Relaxed structures from a DFT study of H2S adsorbed on GaAs(100)-(2×2), ending in As-S pairs

They can include metastable forms and reference structures, such as a clean host or a free molecule. Learned potentials proposed many of the starting structures, and made any amorphous part.

A slab (As36Ga32H6S5), relaxed in r2SCAN+rVV10 with the first 36 atoms held:
79
Lattice="11.2952 0 0 0 11.2952 0 0 0 30" pbc="T T F"
H 3.928 4 5
H 10.191 4.471 5
H 9.575 9.648 5
H 4.544 10.119 5
As 6.583 0.917 6.046
As 1.889 1.906 6.046
As 0.935 6.565 6.046
As 7.536 7.554 6.046
As 3.643 3.648 6.442
As 10.476 4.823 6.442
As 9.291 9.296 6.442
As 4.828 10.471 6.442
Ga 2.82 0.202 7.57
Ga 5.652 2.622 7.57
Ga 0.201 2.829 7.589
Ga 2.623 5.642 7.589
Ga 8.467 5.849 7.57
Ga 0.004 8.27 7.57
Ga 5.848 8.477 7.589
Ga 8.271 11.29 7.589
As 9.883 1.412 8.9
As 7.059 4.236 8.859
As 4.236 7.059 8.9
As 1.412 9.883 8.859
As 4.236 1.412 9.121
As 9.883 7.059 9.121
As 1.412 4.236 9.159
As 7.059 9.883 9.159
Ga 0 0 10.432
Ga 5.648 0 10.432
Ga 2.824 2.824 10.432
Ga 8.471 2.824 10.432
Ga 0 5.648 10.432
Ga 5.648 5.648 10.432
Ga 2.824 8.471 10.432
Ga 8.471 8.471 10.432
As 1.454 1.359 11.845
As 7.019 1.463 11.845
As 4.301 4.179 11.841
As 9.817 4.293 11.844
As 7.104 7.007 11.846
As 1.367 7.113 11.846
As 9.949 9.826 11.844
As 4.171 9.939 11.842
Ga 8.499 0.001 13.091
Ga 11.268 2.821 13.088
Ga 2.846 5.647 13.084
Ga 5.626 8.472 13.087
Ga 5.662 2.834 13.419
Ga 8.455 5.635 13.428
Ga 0.017 8.486 13.428
Ga 2.81 11.285 13.422
As 9.887 1.409 14.438
As 1.409 4.236 14.39
As 4.235 7.057 14.427
As 7.055 9.889 14.395
As 4.236 1.414 14.895
As 7.057 4.231 14.941
As 9.883 7.062 14.906
As 1.414 9.887 14.947
Ga 2.588 2.933 16.045
Ga 0.224 5.529 16.049
Ga 8.243 8.593 16.048
Ga 11.192 0.237 16.095
Ga 8.579 2.589 16.085
Ga 5.536 5.877 16.074
Ga 2.932 8.233 16.075
Ga 5.878 11.193 16.058
S 10.415 3.707 17.216
S 3.683 4.774 17.226
S 4.79 9.33 17.221
S 9.34 10.424 17.225
As 7.677 0.768 17.589
As 0.793 2.068 17.597
As 2.029 6.42 17.575
As 6.445 7.69 17.573
S 3.95 1.074 18.755
H 3.736 2.1 19.596
H 4.234 0.211 19.744

A slab (As36Ga32H6S5), relaxed in r2SCAN+rVV10 with the first 36 atoms held:
79
Lattice="11.2952 0 0 0 11.2952 0 0 0 30" pbc="T T F"
H 3.928 4 5
H 10.191 4.471 5
H 9.575 9.648 5
H 4.544 10.119 5
As 6.583 0.917 6.046
As 1.889 1.906 6.046
As 0.935 6.565 6.046
As 7.536 7.554 6.046
As 3.643 3.648 6.442
As 10.476 4.823 6.442
As 9.291 9.296 6.442
As 4.828 10.471 6.442
Ga 2.82 0.202 7.57
Ga 5.652 2.622 7.57
Ga 0.201 2.829 7.589
Ga 2.623 5.642 7.589
Ga 8.467 5.849 7.57
Ga 0.004 8.27 7.57
Ga 5.848 8.477 7.589
Ga 8.271 11.29 7.589
As 9.883 1.412 8.9
As 7.059 4.236 8.859
As 4.236 7.059 8.9
As 1.412 9.883 8.859
As 4.236 1.412 9.121
As 9.883 7.059 9.121
As 1.412 4.236 9.159
As 7.059 9.883 9.159
Ga 0 0 10.432
Ga 5.648 0 10.432
Ga 2.824 2.824 10.432
Ga 8.471 2.824 10.432
Ga 0 5.648 10.432
Ga 5.648 5.648 10.432
Ga 2.824 8.471 10.432
Ga 8.471 8.471 10.432
As 1.457 1.359 11.845
As 7.015 1.465 11.846
As 4.302 4.178 11.844
As 9.818 4.292 11.841
As 7.1 7.008 11.845
As 1.37 7.112 11.844
As 9.947 9.828 11.841
As 4.17 9.94 11.845
Ga 11.272 2.824 13.085
Ga 2.85 5.65 13.088
Ga 5.624 8.473 13.092
Ga 8.492 11.294 13.088
Ga 5.664 2.836 13.428
Ga 8.457 5.638 13.419
Ga 0.013 8.482 13.42
Ga 2.807 11.282 13.428
As 9.883 1.413 14.427
As 1.412 4.237 14.392
As 4.234 7.061 14.435
As 7.069 9.873 14.399
As 4.236 1.41 14.907
As 7.061 4.241 14.943
As 9.883 7.06 14.893
As 1.408 9.881 14.945
Ga 2.595 2.941 16.049
Ga 0.232 5.541 16.045
Ga 5.877 11.172 16.046
Ga 11.184 0.236 16.078
Ga 8.581 2.593 16.074
Ga 5.538 5.883 16.085
Ga 2.929 8.236 16.087
Ga 8.249 8.57 16.068
S 10.435 3.696 17.225
S 3.693 4.77 17.22
S 4.775 9.344 17.223
S 9.329 10.435 17.229
As 7.673 0.781 17.573
As 0.793 2.05 17.577
As 2.032 6.412 17.591
As 6.439 7.705 17.588
S 10.032 7.321 18.803
H 9.954 6.144 19.446
H 9.298 7.968 19.723

A slab (As36Ga32H6S5), relaxed in r2SCAN+rVV10 with the first 36 atoms held:
79
Lattice="11.2952 0 0 0 11.2952 0 0 0 30" pbc="T T F"
H 3.928 4 5
H 10.191 4.471 5
H 9.575 9.648 5
H 4.544 10.119 5
As 6.583 0.917 6.046
As 1.889 1.906 6.046
As 0.935 6.565 6.046
As 7.536 7.554 6.046
As 3.643 3.648 6.442
As 10.476 4.823 6.442
As 9.291 9.296 6.442
As 4.828 10.471 6.442
Ga 2.82 0.202 7.57
Ga 5.652 2.622 7.57
Ga 0.201 2.829 7.589
Ga 2.623 5.642 7.589
Ga 8.467 5.849 7.57
Ga 0.004 8.27 7.57
Ga 5.848 8.477 7.589
Ga 8.271 11.29 7.589
As 9.883 1.412 8.9
As 7.059 4.236 8.859
As 4.236 7.059 8.9
As 1.412 9.883 8.859
As 4.236 1.412 9.121
As 9.883 7.059 9.121
As 1.412 4.236 9.159
As 7.059 9.883 9.159
Ga 0 0 10.432
Ga 5.648 0 10.432
Ga 2.824 2.824 10.432
Ga 8.471 2.824 10.432
Ga 0 5.648 10.432
Ga 5.648 5.648 10.432
Ga 2.824 8.471 10.432
Ga 8.471 8.471 10.432
As 1.457 1.359 11.846
As 7.016 1.463 11.844
As 4.3 4.179 11.842
As 9.821 4.292 11.841
As 7.103 7.009 11.844
As 1.367 7.112 11.846
As 9.948 9.826 11.845
As 4.17 9.941 11.845
Ga 8.496 0.003 13.089
Ga 11.271 2.821 13.088
Ga 2.847 5.649 13.087
Ga 5.623 8.47 13.089
Ga 5.665 2.836 13.421
Ga 8.453 5.633 13.418
Ga 0.017 8.484 13.427
Ga 2.81 11.285 13.429
As 9.876 1.421 14.433
As 1.412 4.234 14.394
As 4.242 7.052 14.431
As 7.057 9.887 14.394
As 4.238 1.414 14.911
As 7.061 4.235 14.93
As 9.882 7.056 14.903
As 1.413 9.884 14.946
Ga 8.245 8.589 16.046
Ga 11.178 0.235 16.075
Ga 8.569 2.601 16.088
Ga 2.59 2.938 16.056
Ga 0.233 5.535 16.05
Ga 5.542 5.861 16.08
Ga 2.942 8.236 16.075
Ga 5.88 11.182 16.059
S 10.433 3.694 17.23
S 3.679 4.783 17.232
S 4.791 9.336 17.23
S 9.337 10.419 17.223
As 7.688 0.775 17.583
As 0.788 2.045 17.581
As 2.029 6.429 17.577
As 6.441 7.689 17.565
S 6.737 3.871 19.02
H 6.471 5.177 19.214
H 8.047 4.03 19.281

A slab (As36Ga32H6S5), relaxed in r2SCAN+rVV10 with the first 36 atoms held:
79
Lattice="11.2952 0 0 0 11.2952 0 0 0 30" pbc="T T F"
H 3.928 4 5
H 10.191 4.471 5
H 9.575 9.648 5
H 4.544 10.119 5
As 6.583 0.917 6.046
As 1.889 1.906 6.046
As 0.935 6.565 6.046
As 7.536 7.554 6.046
As 3.643 3.648 6.442
As 10.476 4.823 6.442
As 9.291 9.296 6.442
As 4.828 10.471 6.442
Ga 2.82 0.202 7.57
Ga 5.652 2.622 7.57
Ga 0.201 2.829 7.589
Ga 2.623 5.642 7.589
Ga 8.467 5.849 7.57
Ga 0.004 8.27 7.57
Ga 5.848 8.477 7.589
Ga 8.271 11.29 7.589
As 9.883 1.412 8.9
As 7.059 4.236 8.859
As 4.236 7.059 8.9
As 1.412 9.883 8.859
As 4.236 1.412 9.121
As 9.883 7.059 9.121
As 1.412 4.236 9.159
As 7.059 9.883 9.159
Ga 0 0 10.432
Ga 5.648 0 10.432
Ga 2.824 2.824 10.432
Ga 8.471 2.824 10.432
Ga 0 5.648 10.432
Ga 5.648 5.648 10.432
Ga 2.824 8.471 10.432
Ga 8.471 8.471 10.432
As 1.456 1.361 11.843
As 7.015 1.465 11.846
As 4.301 4.179 11.845
As 9.818 4.292 11.845
As 7.104 7.007 11.846
As 1.368 7.11 11.843
As 9.946 9.827 11.841
As 4.172 9.941 11.842
Ga 8.496 0.003 13.088
Ga 11.271 2.821 13.089
Ga 2.848 5.649 13.089
Ga 5.624 8.47 13.087
Ga 5.662 2.834 13.429
Ga 8.455 5.635 13.428
Ga 0.019 8.486 13.417
Ga 2.807 11.283 13.421
As 9.891 1.403 14.433
As 1.414 4.233 14.395
As 4.229 7.068 14.431
As 7.059 9.884 14.394
As 4.234 1.41 14.911
As 7.058 4.235 14.946
As 9.886 7.063 14.903
As 1.41 9.884 14.93
Ga 0.227 5.531 16.047
Ga 8.239 8.584 16.05
Ga 11.198 0.223 16.087
Ga 8.588 2.588 16.074
Ga 2.591 2.937 16.059
Ga 5.53 5.883 16.074
Ga 2.929 8.259 16.081
Ga 5.882 11.181 16.056
S 10.43 3.7 17.222
S 3.681 4.783 17.23
S 4.794 9.336 17.232
S 9.334 10.425 17.229
As 7.683 0.778 17.581
As 0.783 2.05 17.583
As 2.031 6.431 17.567
As 6.443 7.689 17.576
S 1.744 10.254 19.021
H 2.015 8.95 19.221
H 0.436 10.092 19.285
